Crystal record: La2Sc2Si3 (P-6m2)

This crystal was derived from La2Y2Si3 (P-6m2; itself a randomly generated crystal) by replacing Y by Sc.

Method
PBEsol: plane-wave DFT (VASP), gave the structure
PET-OMAD-S: machine-learned potential, relaxed for itself

Computing times, on virtual CPUs of a shared server
Method | k-points | One run
PBEsol (VASP) | 9×9×4 | 2.6 min on 2 CPUs
revTPSS (VASP) | 9×9×4 | 20 min on 4 CPUs
PET-OMAD-S | n/a | under 1 s on 1 CPU
One run is the wall time to compute the 7-atom cell from scratch, at fixed geometry with those k-points, plus any analysis of its bands, orbitals and charges, which differs between methods.

A machine-learned potential finds that this structure, once disturbed, distorts and gains at least 176 meV per atom.

Structure
The crystal is hexagonal (P-6m2). Its primitive cell in extended XYZ format, in Å:
7
Lattice="4.4773 0 0 -2.2387 3.8775 0 0 0 11.3264" pbc="T T T"
Si 0 2.585 10.135
Si 2.239 1.292 5.663
Si 0 2.585 1.191
Sc 0 0 0
Sc 0 2.585 5.663
La 2.239 1.292 8.652
La 2.239 1.292 2.674

La has 4 Si at 2.98 to 2.99 Å.

Properties
Property | Method and value
Formation energy (eV/atom) | PBEsol gives −0.324, PET-OMAD-S gives −0.348
Volume per atom (Å³) | PBEsol gives 28.09, PET-OMAD-S gives 27.97
Bulk modulus (GPa) | PET-OMAD-S gives 57

It has no band gap in PBEsol. LDA in the program GPAW has no result, as it didn't converge within the allowed steps.

Stability
At 0 K, PET-OMAD-S finds it unstable, with imaginary vibration in a supercell of 28 atoms (down to 45i cm⁻¹).